Relaxed surfaces of MoPt2 (Immm)

Miller indices refer to the conventional cell with roughly a = 2.8 Å, b = 8.3 Å, c = 3.9 Å. A slab's termination, or an adsorbate's site, needn't be the most stable one. Unless it was free, the lattice is the bulk crystal's, which may come from another functional.

A (101) slab (7 Mo and 14 Pt atoms), relaxed in r2SCAN:
21
Lattice="4.8028 0 0 -2.3833 4.1697 0 0 0 28.1591" pbc="T T F"
Pt 2.363 1.324 7.291
Pt -0.023 2.708 7.291
Mo 2.416 4.164 7.398
Mo 0.767 1.322 9.459
Pt 3.162 2.75 9.569
Pt 0.819 4.11 9.569
Pt 4.019 1.35 11.816
Mo 1.603 2.762 11.832
Pt -0.823 4.159 11.816
Pt 2.344 1.337 14.08
Pt -0.003 2.698 14.08
Mo 2.38 4.102 14.08
Mo 0.739 1.273 16.327
Pt 3.125 2.685 16.343
Pt 0.78 4.046 16.343
Pt 3.982 1.284 18.59
Pt -0.861 4.095 18.59
Mo 1.574 2.713 18.7
Mo 2.344 4.04 20.761
Pt 2.364 1.327 20.868
Pt -0.021 2.711 20.868

A (010) slab (4 Mo and 8 Pt atoms), relaxed in r2SCAN:
12
Lattice="2.7607 0 0 0 3.9521 0 0 0 29.7559" pbc="T T F"
Pt 0 0 7.361
Mo 1.38 1.976 8.653
Pt 0 0 10.045
Pt 1.38 1.976 11.448
Mo 0 0 12.79
Pt 1.38 1.976 14.155
Pt 0 0 15.601
Mo 1.38 1.976 16.966
Pt 0 0 18.308
Pt 1.38 1.976 19.711
Mo 0 0 21.103
Pt 1.38 1.976 22.395

A (031) slab (7 Mo and 14 Pt atoms), relaxed in r2SCAN:
21
Lattice="2.7607 0 0 1.3803 7.2387 0 0 0 28.2337" pbc="T T F"
Pt 2.761 1.65 7.272
Pt 2.761 6.412 7.339
Mo 1.38 4.002 7.457
Mo 1.38 7.232 9.545
Pt 1.38 2.382 9.599
Pt 2.761 4.846 9.601
Pt 1.38 0.834 11.816
Mo 2.761 3.228 11.838
Pt 1.38 5.64 11.884
Pt 2.761 1.632 14.134
Pt 1.38 4.076 14.099
Mo 2.761 6.473 14.117
Pt 2.761 0.067 16.35
Mo 1.38 2.479 16.395
Pt 2.761 4.873 16.418
Pt 1.38 0.862 18.632
Pt 2.761 3.326 18.635
Mo 1.38 5.715 18.689
Mo 2.761 1.706 20.777
Pt 2.761 6.534 20.895
Pt 1.38 4.057 20.962

A (051) slab (10 Mo and 20 Pt atoms), relaxed in r2SCAN:
30
Lattice="2.7607 0 0 1.3803 10.7179 0 0 0 29.3355" pbc="T T F"
Pt 2.761 2.107 7.373
Mo 2.761 10.54 7.943
Pt 1.38 8.198 8.22
Pt 2.761 5.79 8.807
Mo 1.38 3.441 9.303
Pt 2.761 1.084 9.874
Pt 2.761 9.385 10.358
Mo 1.38 7.045 10.797
Pt 2.761 4.725 11.332
Pt 1.38 2.366 11.902
Mo 1.38 10.708 12.362
Pt 2.761 8.36 12.851
Pt 1.38 5.997 13.413
Mo 2.761 3.651 13.896
Pt 1.38 1.299 14.389
Pt 1.38 9.631 14.946
Mo 2.761 7.278 15.439
Pt 1.38 4.933 15.922
Pt 2.761 2.569 16.484
Mo 1.38 0.222 16.973
Pt 1.38 8.564 17.433
Pt 2.761 6.204 18.004
Mo 1.38 3.884 18.538
Pt 2.761 1.544 18.978
Pt 2.761 9.845 19.462
Mo 1.38 7.489 20.033
Pt 2.761 5.14 20.528
Pt 1.38 2.732 21.116
Mo 2.761 0.39 21.392
Pt 2.761 8.823 21.963
